Relaxed point defects in Hf5MoN6 (C2/m)

Each is one defect in a periodic cell, named by the atoms that it adds and removes. Nearby atoms may have rearranged, and its site needn't be the most stable one. Unless it was free, the lattice is the bulk crystal's, which may come from another functional.

Ru in place of one Hf atom (Hf29Mo6N36Ru, net moment 0.7 μB), relaxed in r2SCAN:
72
Lattice="0 9.5512 0 -6.4601 -4.7756 -5.1951 -3.6211 0 10.3665" pbc="T T T"
Ru -6.457 -4.116 -5.193
N -5.502 0.001 -3.905
N -5.53 3.024 -3.866
N -5.449 -3.056 -3.76
Hf -7.34 3.222 -2.623
Mo -4.493 4.728 -2.639
Hf -4.566 -1.543 -2.541
Mo -7.334 0.006 -2.496
Hf -4.567 1.582 -2.533
N -6.402 4.784 -1.332
N -3.659 6.432 -1.282
N -6.4 -1.674 -1.247
N -3.75 0.011 -1.213
N -6.38 1.668 -1.243
N -3.655 3.1 -1.237
Hf -2.787 4.771 -0.076
Hf -8.267 -1.54 -0.01
Hf -2.657 -1.492 -0.023
Hf -5.511 0.001 -0.004
Hf -8.267 1.502 -0.011
Hf -2.647 1.486 0.007
Hf -8.267 4.748 -0.011
Hf -5.537 6.288 0.035
Hf -5.548 3.252 0.063
N -4.432 4.794 1.24
N -7.383 -3.144 1.292
N -4.592 -1.634 1.271
N -7.27 -0.009 1.272
N -4.581 1.594 1.304
N -7.42 3.103 1.271
N -1.838 3.199 1.267
N -1.825 6.386 1.252
N -1.969 -0.06 1.441
Mo -6.289 4.696 2.415
Hf -0.885 1.525 2.525
Hf -9.19 -3.251 2.649
Hf -6.434 -1.576 2.607
Hf -6.456 1.605 2.595
Hf -3.64 3.2 2.567
Hf -3.618 6.38 2.579
Mo -3.785 -0.079 2.759
N -8.105 4.716 3.733
N -8.236 -1.577 3.907
N -5.642 0.019 3.934
N -8.25 1.61 3.921
N -2.691 1.632 3.882
N -5.483 3.142 3.903
N -2.804 4.766 3.902
N -5.493 6.37 3.87
N -2.654 7.879 3.903
Hf -4.526 -1.524 5.111
Hf -4.538 1.512 5.139
Hf -10.078 -1.558 5.173
Hf -7.287 -0.004 5.25
Hf -10.078 1.587 5.173
Hf -7.417 3.283 5.197
Hf -4.563 4.776 5.178
Hf -7.427 6.262 5.166
N -6.419 -1.676 6.411
N -3.675 3.102 6.42
N -6.325 4.786 6.387
N -3.694 6.443 6.416
N -3.672 0.008 6.506
N -6.415 1.656 6.456
Hf -5.508 3.232 7.715
Mo -2.741 4.781 7.669
Hf -5.508 6.357 7.707
Mo -5.581 -0.048 7.815
Hf -2.735 7.997 7.796
N -4.625 1.72 8.934
N -4.544 7.798 9.04
N -4.572 4.776 9.079

Ru in place of one Mo atom (Hf30Mo5N36Ru), relaxed in r2SCAN:
72
Lattice="0 9.5512 0 -6.4601 -4.7756 -5.1951 -3.6211 0 10.3665" pbc="T T T"
Hf -6.451 -4.766 -5.177
N -5.344 -0.005 -4.04
N -5.552 -3.171 -3.899
N -5.529 3.202 -3.928
Hf -4.652 -1.563 -2.626
Ru -6.725 0.291 -2.644
Hf -4.559 1.636 -2.639
Mo -4.584 4.768 -2.487
N -3.709 -0.004 -1.301
N -3.631 3.11 -1.262
N -6.513 4.765 -1.312
N -3.658 6.461 -1.284
N -6.457 -1.754 -1.209
N -6.418 1.734 -1.164
Hf -5.56 -0.004 -0.104
Hf -2.766 -1.54 -0.029
Hf -2.771 1.543 -0.037
Hf -5.467 3.263 -0.022
Hf -5.449 6.28 -0.031
Hf -0.08 3.275 0.072
Hf -2.734 4.766 0.063
Hf -0.062 6.289 0.063
N -4.615 -1.611 1.239
N -4.612 1.592 1.244
N -1.967 6.469 1.236
N -7.355 -3.184 1.286
N -7.222 -0.013 1.259
N -1.805 -0.01 1.273
N -1.939 3.043 1.263
N -7.355 3.175 1.293
N -4.644 4.765 1.367
Mo -9.098 -0.001 2.466
Hf -6.399 -1.599 2.555
Hf -6.4 1.583 2.552
Hf -0.943 1.628 2.604
Hf -3.631 3.199 2.583
Hf -3.629 6.321 2.592
Hf -0.917 7.881 2.594
Mo -3.665 -0.016 2.667
Mo -6.525 4.78 2.772
N -8.236 -1.631 3.878
N -5.552 -0.003 3.882
N -8.233 1.631 3.883
N -5.461 3.116 3.901
N -8.397 4.78 3.897
N -2.84 4.752 3.917
N -5.458 6.43 3.903
N -2.697 7.89 3.945
N -2.714 1.634 3.951
Hf -7.304 -0.008 5.134
Hf -7.321 3.27 5.115
Hf -7.327 6.295 5.13
Hf -1.808 9.54 5.147
Hf -4.552 -1.53 5.156
Hf -4.557 1.524 5.163
Hf -1.835 3.262 5.202
Hf -4.606 4.778 5.194
Hf -1.844 6.268 5.214
N -6.438 -1.645 6.421
N -3.573 -0.001 6.445
N -6.411 1.652 6.413
N -3.698 3.125 6.457
N -6.411 4.782 6.49
N -3.71 6.423 6.465
Mo -5.459 -0.015 7.752
Hf -2.742 1.586 7.779
Hf -5.463 3.234 7.797
Hf -5.505 6.357 7.797
Hf -2.744 7.969 7.777
N -4.526 4.794 9.019
N -4.527 1.642 9.106
N -4.521 7.91 9.117

Ru in place of one N atom (Hf30Mo6N35Ru), relaxed in r2SCAN:
72
Lattice="0 9.5512 0 -6.4601 -4.7756 -5.1951 -3.6211 0 10.3665" pbc="T T T"
Hf -6.42 4.776 -5.044
N -5.555 -3.084 -3.96
N -5.555 3.084 -3.96
N -5.487 0 -3.914
Mo -4.35 4.776 -2.852
Hf -4.676 -1.608 -2.572
Hf -4.676 1.608 -2.572
Ru -6.281 4.776 -1.491
N -3.682 0 -1.363
N -6.422 -1.585 -1.253
N -6.422 1.585 -1.253
N -3.652 3.118 -1.318
N -3.652 6.433 -1.318
Hf -2.825 4.776 -0.063
Hf -8.222 -1.525 -0.022
Hf -2.781 -1.526 -0.033
Hf -5.507 0 0.016
Hf -8.222 1.525 -0.022
Hf -2.781 1.526 -0.033
Hf -5.537 -3.159 0.14
Hf -5.537 3.159 0.14
N -1.918 3.197 1.19
N -1.918 6.354 1.19
N -7.403 -3.133 1.316
N -4.57 -1.599 1.317
N -1.876 0 1.268
N -4.57 1.599 1.317
N -7.403 3.133 1.316
N -4.508 4.776 1.301
N -7.374 0 1.356
Hf -0.983 1.773 2.529
Hf -0.983 7.778 2.529
Hf -6.414 -1.564 2.594
Hf -6.414 1.564 2.594
Hf -3.681 3.19 2.608
Mo -6.354 4.776 2.595
Mo -0.94 4.776 2.567
Hf -3.681 6.361 2.608
Mo -3.734 0 2.712
N -8.209 -1.656 3.913
N -5.59 0 3.934
N -8.209 1.656 3.913
N -2.757 1.674 3.925
N -5.459 3.121 3.932
N -8.289 4.776 3.882
N -2.781 4.776 3.897
N -5.459 6.431 3.932
N -2.757 7.877 3.925
Hf -1.839 0 5.139
Hf -4.559 4.776 5.143
Hf -4.564 -1.509 5.199
Hf -7.327 0 5.186
Hf -4.564 1.509 5.199
Hf -7.325 3.243 5.185
Hf -7.325 6.308 5.185
N -3.53 0 6.439
N -6.201 4.776 6.378
N -6.432 -1.621 6.46
N -6.432 1.621 6.46
N -3.637 3.158 6.459
N -3.637 6.393 6.459
Mo -5.364 0 7.718
Hf -5.454 3.175 7.747
Hf -5.454 6.376 7.747
Hf -2.74 1.557 7.789
Hf -2.74 7.994 7.789
Mo -2.772 4.776 7.928
N -4.524 1.619 9.119
N -4.689 4.776 9.069
N -4.524 7.932 9.119
Hf -3.62 3.27 10.304
Hf -3.62 6.282 10.304

Mn in place of one Hf atom (Hf29MnMo6N36, net moment 4.6 μB), relaxed in r2SCAN:
72
Lattice="0 9.5512 0 -6.4601 -4.7756 -5.1951 -3.6211 0 10.3665" pbc="T T T"
N -5.544 -3.152 -3.879
N -5.492 0.02 -3.882
N -5.58 3.098 -3.925
Hf -7.335 -3.186 -2.652
Hf -4.638 -1.579 -2.602
Hf -4.605 1.642 -2.57
Hf -7.345 3.217 -2.625
Mo -4.535 4.706 -2.613
Mo -7.353 0.017 -2.516
N -6.408 -1.657 -1.252
N -3.761 0.017 -1.289
N -6.449 4.784 -1.32
N -3.668 6.403 -1.288
N -6.392 1.675 -1.244
N -3.633 3.124 -1.238
Hf -2.692 -1.502 -0.044
Hf -5.512 0.004 -0.037
Hf 0 0.008 0
Hf -2.659 1.517 -0.032
Mn 0 3.219 0
Hf -5.531 3.271 0.045
Hf -2.737 4.749 -0.022
Hf -5.522 6.282 0.031
Hf 0 6.26 0
N -7.389 -3.124 1.266
N -4.585 -1.617 1.261
N -7.262 -0.004 1.267
N -4.604 1.62 1.279
N -7.393 3.129 1.271
N -1.868 3.156 1.291
N -4.448 4.778 1.259
N -1.838 6.393 1.257
N -1.88 0.005 1.366
Mo -6.323 4.784 2.444
Hf -6.418 -1.582 2.578
Hf -6.441 1.582 2.593
Hf -3.663 3.194 2.593
Hf -3.64 6.358 2.578
Mo -3.758 0.008 2.728
N -8.201 4.781 3.806
N -8.213 -1.62 3.88
N -5.633 0.002 3.913
N -8.243 1.618 3.914
N -2.692 1.652 3.905
N -5.496 3.159 3.91
N -2.819 4.771 3.904
N -5.477 6.395 3.892
N -2.688 7.904 3.901
Hf -4.55 -1.504 5.126
Hf -4.559 1.507 5.14
Hf -7.344 -0.026 5.193
Hf -1.811 0.002 5.183
Hf -7.39 3.273 5.216
Hf -1.811 3.25 5.183
Hf -4.569 4.779 5.208
Hf -7.422 6.293 5.204
Hf -1.811 6.287 5.183
N -6.448 -1.652 6.409
N -3.674 3.118 6.424
N -3.69 6.451 6.415
N -3.632 0.008 6.491
N -6.414 1.628 6.459
N -6.32 4.793 6.46
Mo -2.729 4.793 7.687
Hf -5.476 6.418 7.742
Mo -5.547 -0.07 7.785
Hf -2.747 1.589 7.823
Hf -5.443 3.197 7.774
Hf -2.736 7.992 7.796
N -4.538 1.623 9.051
N -4.589 4.795 9.053
N -4.501 7.874 9.097

Mn in place of one Mo atom (Hf30MnMo5N36, net moment 4.3 μB), relaxed in r2SCAN:
72
Lattice="0 9.5512 0 -6.4601 -4.7756 -5.1951 -3.6211 0 10.3665" pbc="T T T"
N -5.548 -3.17 -3.927
N -5.527 0 -3.87
N -5.548 3.17 -3.927
Hf -4.601 -1.579 -2.619
Hf -4.601 1.579 -2.619
Mo -4.63 4.776 -2.464
N -6.426 -1.628 -1.279
N -3.685 0 -1.335
N -6.426 1.628 -1.279
N -3.635 3.108 -1.264
N -6.531 4.776 -1.275
N -3.635 6.443 -1.264
Hf -5.492 3.247 -0.063
Hf -5.492 6.304 -0.063
Hf -5.497 0 0.022
Hf -8.264 4.776 0.003
Hf -2.774 4.776 -0.034
Hf -2.778 -1.528 0.051
Hf -2.778 1.528 0.051
N -7.344 -3.167 1.268
N -4.636 -1.667 1.252
N -7.296 0 1.309
N -1.74 0 1.263
N -4.636 1.667 1.252
N -1.845 3.148 1.267
N -7.344 3.167 1.268
N -4.586 4.776 1.323
N -1.845 6.404 1.267
Mo -3.64 0 2.453
Hf -6.402 -1.589 2.581
Hf -6.402 1.589 2.581
Hf -0.905 1.564 2.592
Hf -3.669 3.196 2.607
Mn -0.905 4.776 2.592
Hf -3.669 6.355 2.607
Hf -0.905 7.988 2.592
Mo -6.485 4.776 2.722
N -8.224 -1.642 3.893
N -5.471 0 3.857
N -8.224 1.642 3.893
N -2.723 1.606 3.915
N -5.448 3.114 3.921
N -8.364 4.776 3.896
N -2.744 4.776 3.858
N -5.448 6.438 3.921
N -2.723 7.946 3.915
Hf -7.291 3.262 5.125
Hf -7.291 6.289 5.125
Hf -10.067 -1.498 5.157
Hf -4.6 -1.514 5.23
Hf -7.334 0 5.18
Hf -10.067 1.498 5.157
Hf -4.6 1.514 5.23
Hf -1.825 3.277 5.197
Hf -4.558 4.776 5.175
Hf -1.825 6.274 5.197
N -6.444 -1.662 6.434
N -6.444 1.662 6.434
N -3.528 0 6.459
N -3.668 3.133 6.462
N -6.421 4.776 6.497
N -3.668 6.418 6.462
Mo -5.407 0 7.633
Hf -2.716 1.601 7.775
Hf -5.49 3.186 7.773
Mo -2.716 4.776 7.775
Hf -5.49 6.365 7.773
Hf -2.716 7.95 7.775
N -4.596 4.776 9.046
N -4.547 1.608 9.087
N -4.547 7.943 9.087
Hf -3.627 0 10.351

Mn in place of one N atom (Hf30MnMo6N35), relaxed in r2SCAN:
72
Lattice="0 9.5512 0 -6.4601 -4.7756 -5.1951 -3.6211 0 10.3665" pbc="T T T"
Hf -6.421 4.776 -5.078
N -5.536 -3.092 -3.971
N -5.536 3.092 -3.971
N -5.419 0 -3.905
Mo -4.517 4.776 -2.695
Hf -4.635 -1.628 -2.597
Hf -4.635 1.628 -2.597
Mn -6.308 4.776 -1.45
N -6.444 -1.534 -1.271
N -3.768 0 -1.283
N -6.444 1.534 -1.271
N -3.631 3.109 -1.307
N -3.631 6.442 -1.307
Hf -8.243 4.776 -0.06
Hf -2.738 -1.549 -0.048
Hf -5.513 0 0.011
Hf -2.738 1.549 -0.048
Hf -0.016 3.269 0.021
Hf -2.812 4.776 -0.043
Hf -0.016 6.283 0.021
Hf -5.552 3.205 0.06
Hf -5.552 6.346 0.06
N -1.877 0 1.241
N -1.929 3.156 1.215
N -1.929 6.395 1.215
N -7.388 -3.119 1.324
N -4.589 -1.609 1.282
N -7.268 0 1.3
N -4.589 1.609 1.282
N -7.388 3.119 1.324
N -4.533 4.776 1.321
Mo -0.853 4.776 2.434
Mo -9.159 0 2.537
Hf -6.41 -1.574 2.608
Hf -6.41 1.574 2.608
Hf -0.975 1.672 2.589
Hf -3.689 3.19 2.615
Mo -6.414 4.776 2.631
Hf -3.689 6.361 2.615
Hf -0.975 7.879 2.589
Mo -3.707 0 2.665
N -2.707 4.776 3.828
N -8.232 -1.616 3.908
N -5.574 0 3.934
N -8.232 1.616 3.908
N -2.749 1.684 3.934
N -5.459 3.113 3.916
N -8.318 4.776 3.894
N -5.459 6.438 3.916
N -2.749 7.867 3.934
Hf -7.288 3.26 5.147
Hf -7.288 6.292 5.147
Hf -4.549 -1.513 5.182
Hf -7.318 0 5.217
Hf -4.549 1.513 5.182
Hf -1.838 3.259 5.233
Hf -4.546 4.776 5.161
Hf -1.838 6.292 5.233
N -6.424 -1.649 6.444
N -6.424 1.649 6.444
N -6.306 4.776 6.442
N -3.589 0 6.478
N -3.669 3.115 6.454
N -3.669 6.437 6.454
Hf -5.435 3.197 7.74
Hf -5.435 6.354 7.74
Mo -5.512 0 7.791
Hf -2.733 1.571 7.79
Hf -2.733 7.98 7.79
N -4.51 1.623 9.119
N -4.593 4.776 9.062
N -4.51 7.928 9.119
